Relaxed structures from a DFT study of interstitial H at the intrinsic stacking fault on (111) in Pt (Fm-3m)

They can include metastable forms and reference structures, such as a clean host or a free molecule. Learned potentials proposed many of the starting structures, and made any amorphous part.

A guest at one site (HPt132), relaxed in r2SCAN:
133
Lattice="8.3613 -4.8274 0 0 9.6548 0 0 0 25.1164" pbc="T T T"
Pt 5.575 -3.216 2.228
Pt 1.394 -0.803 2.227
Pt 4.181 -0.802 2.229
Pt 6.968 -0.803 2.229
Pt 0 1.611 2.227
Pt 2.788 1.611 2.228
Pt 5.575 1.611 2.229
Pt 1.394 4.024 2.229
Pt 4.181 4.025 2.229
Pt 6.968 4.025 2.227
Pt 0 6.438 2.228
Pt 2.787 6.438 2.229
Pt 6.968 -4.021 4.502
Pt 2.785 -1.606 4.503
Pt 5.573 -1.607 4.504
Pt 1.394 0.806 4.502
Pt 4.183 0.808 4.504
Pt 6.969 0.804 4.504
Pt 0 3.218 4.503
Pt 2.789 3.221 4.504
Pt 5.577 3.221 4.503
Pt 1.393 5.632 4.504
Pt 4.18 5.635 4.504
Pt 0 8.047 4.502
Pt 4.174 -2.408 6.772
Pt 6.966 -2.414 6.771
Pt 0 0.002 6.776
Pt 2.787 0.005 6.771
Pt 5.575 0.002 6.778
Pt 1.396 2.414 6.771
Pt 4.188 2.42 6.772
Pt 6.971 2.414 6.771
Pt 0 4.821 6.772
Pt 2.787 4.829 6.778
Pt 5.575 4.832 6.771
Pt 1.391 7.242 6.771
Pt 5.558 -3.207 9.029
Pt 1.39 -0.8 9.042
Pt 4.172 -0.794 9.042
Pt 6.965 -0.815 9.042
Pt 0 1.606 9.042
Pt 2.804 1.621 9.029
Pt 5.587 1.615 9.042
Pt 1.397 4.012 9.042
Pt 4.19 4.033 9.042
Pt 6.972 4.027 9.042
Pt 0 6.419 9.029
Pt 2.775 6.442 9.042
Pt 6.867 -3.963 11.339
Pt 2.779 -1.602 11.348
Pt 5.542 -1.585 11.347
Pt 4.216 0.823 11.347
Pt 6.965 0.767 11.347
Pt 1.495 0.865 11.339
Pt 0 3.21 11.348
Pt 2.82 3.242 11.347
Pt 5.583 3.225 11.348
Pt 1.397 5.595 11.347
Pt 4.146 5.651 11.347
Pt 0 7.931 11.339
H 0 0.002 11.625
Pt 5.569 -3.213 13.694
Pt 1.397 -0.805 13.698
Pt 4.177 -0.799 13.683
Pt 6.967 -0.808 13.683
Pt 0 1.615 13.698
Pt 2.793 1.614 13.694
Pt 5.58 1.613 13.683
Pt 1.395 4.019 13.683
Pt 4.185 4.028 13.683
Pt 6.965 4.023 13.698
Pt 0 6.432 13.694
Pt 2.782 6.44 13.683
Pt 6.968 -4.021 15.989
Pt 2.792 -1.61 15.988
Pt 5.576 -1.607 15.985
Pt 1.394 0.806 15.989
Pt 4.181 0.805 15.985
Pt 6.967 0.807 15.985
Pt 0 3.225 15.988
Pt 2.786 3.221 15.985
Pt 5.57 3.218 15.988
Pt 1.395 5.635 15.985
Pt 4.181 5.632 15.985
Pt 0 8.048 15.989
Pt 4.183 -2.413 18.25
Pt 6.969 -2.411 18.252
Pt 0 0.002 18.252
Pt 2.788 0.001 18.252
Pt 5.575 0.002 18.251
Pt 1.393 2.416 18.252
Pt 4.179 2.415 18.25
Pt 6.967 2.416 18.252
Pt 0 4.831 18.25
Pt 2.787 4.829 18.251
Pt 5.574 4.828 18.252
Pt 1.395 7.243 18.252
Pt 5.574 -3.216 20.52
Pt 1.394 -0.803 20.521
Pt 4.181 -0.803 20.521
Pt 6.968 -0.803 20.521
Pt 0 1.611 20.521
Pt 2.788 1.611 20.52
Pt 5.575 1.611 20.521
Pt 1.394 4.025 20.521
Pt 4.181 4.025 20.521
Pt 6.968 4.025 20.521
Pt 0 6.438 20.52
Pt 2.787 6.438 20.521
Pt 6.968 -4.021 22.795
Pt 2.787 -1.607 22.797
Pt 5.574 -1.607 22.796
Pt 1.394 0.806 22.795
Pt 4.181 0.807 22.796
Pt 6.968 0.806 22.796
Pt 0 3.22 22.797
Pt 2.788 3.22 22.796
Pt 5.575 3.22 22.797
Pt 1.394 5.633 22.796
Pt 4.181 5.634 22.796
Pt 0 8.047 22.795
Pt 4.181 -2.412 25.071
Pt 6.968 -2.412 25.07
Pt 0 0.002 25.069
Pt 2.788 0.002 25.07
Pt 5.575 0.002 25.071
Pt 1.394 2.415 25.07
Pt 4.181 2.416 25.071
Pt 6.968 2.415 25.07
Pt 0 4.829 25.071
Pt 2.787 4.829 25.071
Pt 5.574 4.829 25.07
Pt 1.394 7.243 25.07

A guest at one site (HPt132), relaxed in r2SCAN:
133
Lattice="8.3613 -4.8274 0 0 9.6548 0 0 0 25.1164" pbc="T T T"
Pt 5.576 -3.217 2.237
Pt 1.395 -0.804 2.235
Pt 4.182 -0.804 2.235
Pt 6.969 -0.803 2.237
Pt 0.001 1.61 2.235
Pt 2.789 1.61 2.234
Pt 5.576 1.61 2.235
Pt 1.395 4.024 2.235
Pt 4.183 4.024 2.235
Pt 6.97 4.024 2.237
Pt 0.002 6.437 2.237
Pt 2.789 6.437 2.237
Pt 6.97 -4.02 4.511
Pt 2.789 -1.611 4.51
Pt 5.574 -1.608 4.511
Pt 1.395 0.805 4.507
Pt 4.182 0.805 4.507
Pt 6.968 0.807 4.511
Pt -0.001 3.221 4.51
Pt 2.789 3.219 4.507
Pt 5.578 3.221 4.51
Pt 1.394 5.631 4.511
Pt 4.183 5.631 4.511
Pt 0.003 8.047 4.511
Pt 6.967 -2.41 6.781
Pt 0.004 0.003 6.779
Pt 2.789 0 6.773
Pt 5.573 0.003 6.779
Pt 8.359 0.001 6.781
Pt 1.395 2.415 6.773
Pt 4.183 2.415 6.773
Pt 6.972 2.418 6.781
Pt 2.789 4.825 6.779
Pt 5.58 4.829 6.781
Pt 1.397 7.238 6.781
Pt 4.181 7.238 6.781
Pt 5.576 -3.217 9.045
Pt 8.359 -3.211 9.039
Pt 4.178 -0.81 9.039
Pt 6.964 -0.801 9.049
Pt 2.789 1.61 9.036
Pt 5.58 1.617 9.039
Pt 1.387 4.024 9.039
Pt 4.19 4.024 9.039
Pt 6.974 4.027 9.049
Pt 0.002 6.437 9.045
Pt 2.789 6.432 9.049
Pt 1.399 8.844 9.039
Pt 1.32 0.762 11.32
Pt 4.257 0.762 11.32
Pt 2.789 3.306 11.32
Pt 2.789 -1.602 11.353
Pt 5.599 -1.624 11.353
Pt 6.995 0.794 11.353
Pt 0.007 3.216 11.353
Pt 5.57 3.216 11.353
Pt 8.34 3.203 11.353
Pt 6.944 5.621 11.353
Pt 1.393 5.661 11.353
Pt 4.185 5.661 11.353
H 2.789 1.61 12.028
Pt 5.576 -3.217 13.688
Pt 1.397 -0.806 13.693
Pt 4.18 -0.806 13.693
Pt 6.968 -0.803 13.689
Pt 0 1.613 13.693
Pt 5.577 1.613 13.693
Pt 1.392 4.023 13.693
Pt 4.185 4.023 13.693
Pt 6.971 4.025 13.689
Pt 0.002 6.437 13.688
Pt 2.789 6.435 13.689
Pt 2.789 1.61 13.814
Pt 2.789 -1.603 15.994
Pt 5.582 -1.611 15.989
Pt 1.38 0.797 16.024
Pt 4.197 0.797 16.024
Pt 6.975 0.801 15.989
Pt 0.006 3.217 15.994
Pt 2.789 3.236 16.024
Pt 5.571 3.217 15.994
Pt 8.357 3.217 15.989
Pt 1.396 5.64 15.989
Pt 4.181 5.64 15.989
Pt 6.964 5.629 15.989
Pt 4.184 -2.408 18.257
Pt 6.972 -2.417 18.257
Pt 2.789 0 18.273
Pt 5.585 -0.004 18.266
Pt 1.395 2.415 18.273
Pt 4.183 2.415 18.273
Pt 6.966 2.41 18.257
Pt 0.007 4.828 18.257
Pt 2.789 4.839 18.266
Pt 5.57 4.828 18.257
Pt 8.354 4.823 18.266
Pt 1.393 7.247 18.257
Pt 5.576 -3.217 20.528
Pt 1.393 -0.804 20.533
Pt 4.184 -0.804 20.533
Pt 6.973 -0.806 20.53
Pt 0 1.608 20.533
Pt 2.789 1.61 20.539
Pt 5.577 1.608 20.533
Pt 1.396 4.026 20.533
Pt 4.181 4.026 20.533
Pt 6.966 4.022 20.53
Pt 0.002 6.437 20.528
Pt 2.789 6.441 20.53
Pt 6.968 -4.022 22.805
Pt 2.789 -1.608 22.806
Pt 5.577 -1.609 22.805
Pt 1.394 0.805 22.808
Pt 4.183 0.805 22.808
Pt 6.97 0.805 22.805
Pt 0.002 3.219 22.806
Pt 2.789 3.22 22.808
Pt 5.576 3.219 22.806
Pt 1.395 5.634 22.805
Pt 4.182 5.634 22.805
Pt 0.001 8.046 22.805
Pt 4.182 -2.413 25.079
Pt 6.969 -2.413 25.079
Pt 0.001 0.001 25.079
Pt 2.789 0.001 25.079
Pt 5.576 0.001 25.079
Pt 1.395 2.415 25.079
Pt 4.182 2.415 25.079
Pt 6.969 2.414 25.079
Pt 0.002 4.828 25.079
Pt 2.789 4.829 25.079
Pt 5.575 4.828 25.079
Pt 1.395 7.242 25.079

A guest at one site (HPt132), relaxed in r2SCAN:
133
Lattice="8.3613 -4.8274 0 0 9.6548 0 0 0 25.1164" pbc="T T T"
Pt 5.572 -3.213 2.234
Pt 8.36 -3.216 2.234
Pt 1.393 -0.803 2.234
Pt 4.178 -0.801 2.236
Pt 6.964 -0.802 2.234
Pt 2.788 1.612 2.234
Pt 5.576 1.614 2.234
Pt 1.393 4.022 2.235
Pt 4.184 4.026 2.234
Pt 6.97 4.026 2.235
Pt 0.001 6.435 2.234
Pt 2.785 6.436 2.234
Pt 6.962 -4.016 4.507
Pt 5.572 -1.605 4.513
Pt 8.355 -1.604 4.507
Pt 1.393 0.807 4.509
Pt 4.186 0.811 4.507
Pt 6.967 0.807 4.509
Pt 2.793 3.223 4.507
Pt 5.576 3.222 4.513
Pt 1.393 5.632 4.513
Pt 4.18 5.634 4.509
Pt 0 8.041 4.507
Pt 2.786 8.041 4.507
Pt 6.966 -2.411 6.792
Pt 2.85 -0.034 6.783
Pt 5.591 -0.003 6.791
Pt 8.357 0.02 6.791
Pt 4.181 2.417 6.792
Pt 6.954 2.404 6.791
Pt 1.393 2.489 6.783
Pt 2.79 4.847 6.791
Pt 5.557 4.824 6.791
Pt 8.298 4.793 6.783
Pt 1.393 7.242 6.792
Pt 4.194 7.232 6.791
H 1.394 0.807 7.33
Pt 8.348 -3.208 9.091
Pt 4.194 -0.81 9.074
Pt 6.974 -0.801 9.065
Pt 2.799 1.619 9.092
Pt 5.571 1.605 9.064
Pt 8.356 1.617 9.064
Pt 1.393 4.041 9.073
Pt 4.173 4.026 9.064
Pt 6.953 4.017 9.073
Pt 2.791 6.445 9.064
Pt 5.576 6.432 9.065
Pt 1.393 8.838 9.092
Pt 2.792 -1.605 11.374
Pt 5.581 -1.611 11.367
Pt 1.393 0.807 11.376
Pt 4.181 0.802 11.374
Pt 6.967 0.807 11.365
Pt 0.003 3.225 11.374
Pt 2.782 3.225 11.374
Pt 5.565 3.216 11.367
Pt 8.355 3.222 11.374
Pt 1.393 5.644 11.367
Pt 4.18 5.635 11.365
Pt 6.965 5.629 11.374
Pt 5.574 -3.216 13.697
Pt 1.395 -0.805 13.7
Pt 4.182 -0.803 13.699
Pt 6.968 -0.803 13.697
Pt 0 1.611 13.7
Pt 2.79 1.611 13.7
Pt 5.577 1.612 13.697
Pt 1.395 4.024 13.699
Pt 4.184 4.025 13.697
Pt 6.97 4.024 13.699
Pt 0.002 6.436 13.697
Pt 2.788 6.436 13.697
Pt 6.968 -4.021 15.995
Pt 2.788 -1.608 15.995
Pt 5.575 -1.608 15.994
Pt 1.395 0.806 15.995
Pt 4.182 0.806 15.995
Pt 6.969 0.806 15.994
Pt 0.001 3.22 15.995
Pt 2.788 3.22 15.995
Pt 5.575 3.22 15.994
Pt 1.394 5.634 15.994
Pt 4.182 5.634 15.994
Pt 0.001 8.047 15.995
Pt 4.182 -2.412 18.258
Pt 6.969 -2.412 18.258
Pt 0.001 0.002 18.259
Pt 2.788 0.002 18.259
Pt 5.575 0.001 18.258
Pt 1.394 2.415 18.259
Pt 4.181 2.415 18.258
Pt 6.968 2.415 18.258
Pt 0.001 4.829 18.258
Pt 2.788 4.829 18.258
Pt 5.575 4.829 18.258
Pt 1.394 7.243 18.258
Pt 5.575 -3.216 20.528
Pt 1.394 -0.803 20.529
Pt 4.181 -0.803 20.528
Pt 6.968 -0.803 20.528
Pt 0.001 1.611 20.528
Pt 2.787 1.611 20.529
Pt 5.575 1.611 20.528
Pt 1.394 4.025 20.528
Pt 4.181 4.025 20.528
Pt 6.968 4.025 20.528
Pt 0 6.438 20.528
Pt 2.788 6.438 20.528
Pt 6.968 -4.021 22.803
Pt 2.788 -1.607 22.803
Pt 5.575 -1.607 22.803
Pt 1.394 0.807 22.803
Pt 4.181 0.806 22.803
Pt 6.968 0.807 22.803
Pt 0 3.221 22.803
Pt 2.787 3.221 22.803
Pt 5.574 3.22 22.803
Pt 1.394 5.634 22.803
Pt 4.181 5.634 22.803
Pt 0 8.048 22.803
Pt 4.18 -2.411 25.077
Pt 6.967 -2.411 25.076
Pt 0 0.002 25.077
Pt 2.787 0.002 25.077
Pt 5.574 0.002 25.077
Pt 1.394 2.416 25.077
Pt 4.181 2.416 25.077
Pt 6.968 2.416 25.077
Pt 0 4.829 25.077
Pt 2.787 4.829 25.077
Pt 5.575 4.83 25.077
Pt 1.393 7.243 25.077

A guest at one site (HPt132), relaxed in r2SCAN:
133
Lattice="8.3613 -4.8274 0 0 9.6548 0 0 0 25.1164" pbc="T T T"
H 0.88 1.104 0.898
Pt 4.185 -0.804 2.249
Pt 6.966 -0.793 2.248
Pt 5.577 1.611 2.245
Pt 4.179 4.026 2.244
Pt 0 6.441 2.244
Pt 2.79 6.438 2.245
Pt 5.566 6.437 2.248
Pt 8.331 -3.197 2.318
Pt 2.809 1.615 2.263
Pt 1.395 4.034 2.251
Pt 6.961 4.02 2.251
Pt 1.402 8.833 2.263
Pt 2.792 -1.606 4.531
Pt 5.577 -1.608 4.528
Pt 8.359 -1.592 4.548
Pt 1.395 0.807 4.544
Pt 4.184 0.804 4.531
Pt 6.967 0.814 4.527
Pt 2.781 3.223 4.53
Pt 5.566 3.219 4.527
Pt 8.357 3.226 4.53
Pt 1.392 5.644 4.527
Pt 4.175 5.633 4.527
Pt 6.955 5.63 4.548
Pt 8.358 -4.823 6.808
Pt 4.18 -2.411 6.799
Pt 6.965 -2.409 6.808
Pt 2.788 0.003 6.804
Pt 5.575 0.004 6.799
Pt 8.358 0.013 6.804
Pt 1.391 2.419 6.808
Pt 4.175 2.416 6.799
Pt 6.963 2.422 6.799
Pt 2.781 4.833 6.799
Pt 5.565 4.828 6.804
Pt 1.391 7.25 6.799
Pt 5.57 -3.214 9.066
Pt 8.358 -3.213 9.071
Pt 1.392 -0.799 9.067
Pt 4.18 -0.801 9.065
Pt 6.965 -0.798 9.066
Pt 2.785 1.613 9.067
Pt 5.571 1.614 9.063
Pt 8.358 1.618 9.065
Pt 1.389 4.029 9.067
Pt 4.174 4.026 9.065
Pt 6.963 4.028 9.067
Pt 2.784 6.442 9.063
Pt 6.964 -4.018 11.364
Pt 2.784 -1.604 11.361
Pt 5.571 -1.604 11.362
Pt 8.358 -1.603 11.364
Pt 1.39 0.81 11.364
Pt 4.177 0.809 11.361
Pt 6.964 0.81 11.361
Pt 2.784 3.223 11.362
Pt 5.571 3.223 11.361
Pt 8.358 3.223 11.362
Pt 1.391 5.637 11.361
Pt 4.177 5.637 11.361
Pt 5.575 -3.215 13.69
Pt 1.394 -0.802 13.689
Pt 4.181 -0.801 13.69
Pt 6.968 -0.802 13.69
Pt 0.001 1.612 13.69
Pt 2.788 1.612 13.689
Pt 5.575 1.612 13.689
Pt 1.394 4.026 13.688
Pt 4.182 4.026 13.688
Pt 6.969 4.026 13.688
Pt 0 6.439 13.688
Pt 2.787 6.439 13.689
Pt 6.969 -4.02 15.985
Pt 2.789 -1.607 15.986
Pt 5.575 -1.606 15.987
Pt 1.396 0.806 15.984
Pt 4.182 0.807 15.986
Pt 6.969 0.807 15.985
Pt 0.001 3.221 15.985
Pt 2.789 3.221 15.984
Pt 5.576 3.221 15.984
Pt 1.395 5.634 15.984
Pt 4.182 5.635 15.985
Pt 0.001 8.047 15.984
Pt 6.97 -2.412 18.248
Pt 0.003 0.001 18.247
Pt 2.79 0.002 18.249
Pt 1.397 2.415 18.247
Pt 4.184 2.417 18.248
Pt 6.97 2.415 18.248
Pt 0.002 4.827 18.247
Pt 2.79 4.83 18.248
Pt 5.578 4.831 18.247
Pt 1.395 7.241 18.248
Pt 4.183 -2.411 18.251
Pt 5.576 0.002 18.251
Pt 5.577 -3.213 20.519
Pt 1.397 -0.806 20.516
Pt 4.181 -0.801 20.524
Pt 6.967 -0.805 20.519
Pt 0.006 1.609 20.515
Pt 2.793 1.612 20.516
Pt 5.577 1.612 20.521
Pt 1.398 4.022 20.516
Pt 4.19 4.029 20.515
Pt 6.973 4.024 20.516
Pt 0.002 6.43 20.515
Pt 2.789 6.437 20.521
Pt 6.97 -4.018 22.788
Pt 2.787 -1.61 22.799
Pt 5.574 -1.606 22.8
Pt 1.4 0.804 22.788
Pt 4.184 0.81 22.799
Pt 6.969 0.8 22.797
Pt 0 3.218 22.788
Pt 2.805 3.228 22.781
Pt 5.584 3.223 22.796
Pt 1.397 5.626 22.796
Pt 4.188 5.638 22.797
Pt 0.003 8.03 22.781
Pt 1.432 2.47 25.04
Pt 8.334 4.771 25.04
Pt 4.188 -2.412 25.081
Pt 6.968 -2.41 25.078
Pt 2.811 -0.011 25.072
Pt 5.579 -0.002 25.081
Pt 8.36 0.005 25.08
Pt 4.193 2.419 25.077
Pt 6.961 2.398 25.077
Pt 2.8 4.846 25.077
Pt 5.572 4.831 25.08
Pt 1.398 7.232 25.077

A guest at one site (HPt132), relaxed in r2SCAN:
133
Lattice="8.3613 -4.8274 0 0 9.6548 0 0 0 25.1164" pbc="T T T"
Pt 8.285 -3.173 2.21
Pt 4.175 -0.8 2.242
Pt 6.948 -0.789 2.241
Pt 5.598 1.62 2.241
Pt 8.359 1.585 2.241
Pt 2.865 1.654 2.21
Pt 1.394 4.017 2.242
Pt 4.201 4.039 2.241
Pt 6.974 4.027 2.242
Pt 2.79 6.412 2.241
Pt 5.552 6.447 2.241
Pt 1.394 8.762 2.21
H 1.394 0.805 2.822
Pt 2.791 -1.612 4.53
Pt 5.574 -1.608 4.524
Pt 8.36 -1.604 4.53
Pt 4.186 0.805 4.53
Pt 6.968 0.805 4.527
Pt 2.789 3.223 4.53
Pt 5.575 3.22 4.524
Pt 8.359 3.215 4.53
Pt 1.394 5.632 4.524
Pt 4.181 5.633 4.527
Pt 6.964 5.632 4.53
Pt 1.394 0.805 4.628
Pt 4.188 -2.415 6.8
Pt 6.974 -2.416 6.801
Pt 2.8 -0.006 6.83
Pt 5.58 -0.004 6.8
Pt 1.394 2.429 6.83
Pt 4.176 2.411 6.801
Pt 6.961 2.412 6.8
Pt 0.002 4.836 6.8
Pt 2.786 4.836 6.8
Pt 5.569 4.823 6.8
Pt 8.35 4.821 6.83
Pt 1.394 7.248 6.801
Pt 1.394 -0.804 9.08
Pt 4.19 -0.809 9.073
Pt 6.974 -0.805 9.065
Pt 0 1.61 9.08
Pt 2.788 1.61 9.08
Pt 5.571 1.606 9.065
Pt 8.36 1.615 9.065
Pt 1.394 4.034 9.073
Pt 4.176 4.023 9.065
Pt 6.959 4.018 9.073
Pt 2.789 6.442 9.065
Pt 5.578 6.433 9.065
Pt 6.967 -4.023 11.368
Pt 2.788 -1.609 11.368
Pt 5.576 -1.609 11.364
Pt 1.394 0.805 11.374
Pt 4.182 0.805 11.368
Pt 6.968 0.805 11.362
Pt 0 3.22 11.368
Pt 2.788 3.22 11.368
Pt 5.573 3.218 11.364
Pt 1.394 5.634 11.364
Pt 4.181 5.633 11.362
Pt 0 8.046 11.368
Pt 5.574 -3.217 13.692
Pt 1.394 -0.805 13.695
Pt 4.181 -0.803 13.693
Pt 6.967 -0.803 13.692
Pt 0 1.61 13.695
Pt 2.788 1.61 13.695
Pt 5.576 1.611 13.692
Pt 1.394 4.023 13.693
Pt 4.182 4.024 13.692
Pt 6.969 4.024 13.693
Pt 0.001 6.436 13.692
Pt 2.787 6.436 13.692
Pt 6.968 -4.022 15.989
Pt 2.788 -1.609 15.989
Pt 5.575 -1.608 15.988
Pt 1.394 0.805 15.989
Pt 4.182 0.805 15.989
Pt 6.968 0.805 15.988
Pt 0 3.219 15.989
Pt 2.788 3.219 15.989
Pt 5.575 3.219 15.988
Pt 1.394 5.633 15.988
Pt 4.181 5.633 15.988
Pt 0 8.046 15.989
Pt 4.181 -2.413 18.252
Pt 6.968 -2.413 18.252
Pt 0 0.001 18.252
Pt 2.788 0.001 18.252
Pt 5.575 0.001 18.252
Pt 1.394 2.415 18.252
Pt 4.181 2.415 18.252
Pt 6.968 2.414 18.252
Pt 0 4.828 18.252
Pt 2.788 4.828 18.252
Pt 5.575 4.828 18.252
Pt 1.394 7.242 18.252
Pt 5.574 -3.216 20.522
Pt 1.394 -0.804 20.52
Pt 4.18 -0.803 20.521
Pt 6.967 -0.803 20.522
Pt 0 1.61 20.52
Pt 2.788 1.61 20.52
Pt 5.576 1.611 20.522
Pt 1.394 4.022 20.521
Pt 4.182 4.024 20.522
Pt 6.969 4.024 20.521
Pt 0.001 6.436 20.522
Pt 2.787 6.436 20.522
Pt 6.968 -4.018 22.794
Pt 5.566 -1.603 22.795
Pt 8.358 -1.61 22.794
Pt 1.394 0.805 22.794
Pt 4.181 0.809 22.794
Pt 6.968 0.805 22.8
Pt 2.791 3.217 22.794
Pt 5.584 3.224 22.795
Pt 1.394 5.622 22.795
Pt 4.181 5.633 22.8
Pt 0.004 8.044 22.794
Pt 2.784 8.044 22.794
Pt 6.946 -2.4 25.058
Pt 0.003 0.002 25.067
Pt 2.785 0.002 25.067
Pt 5.565 0.011 25.076
Pt 8.357 -0.013 25.076
Pt 1.394 2.412 25.067
Pt 4.203 2.427 25.058
Pt 6.982 2.417 25.076
Pt 2.792 4.815 25.076
Pt 5.584 4.839 25.076
Pt 1.394 7.216 25.058
Pt 4.167 7.245 25.076
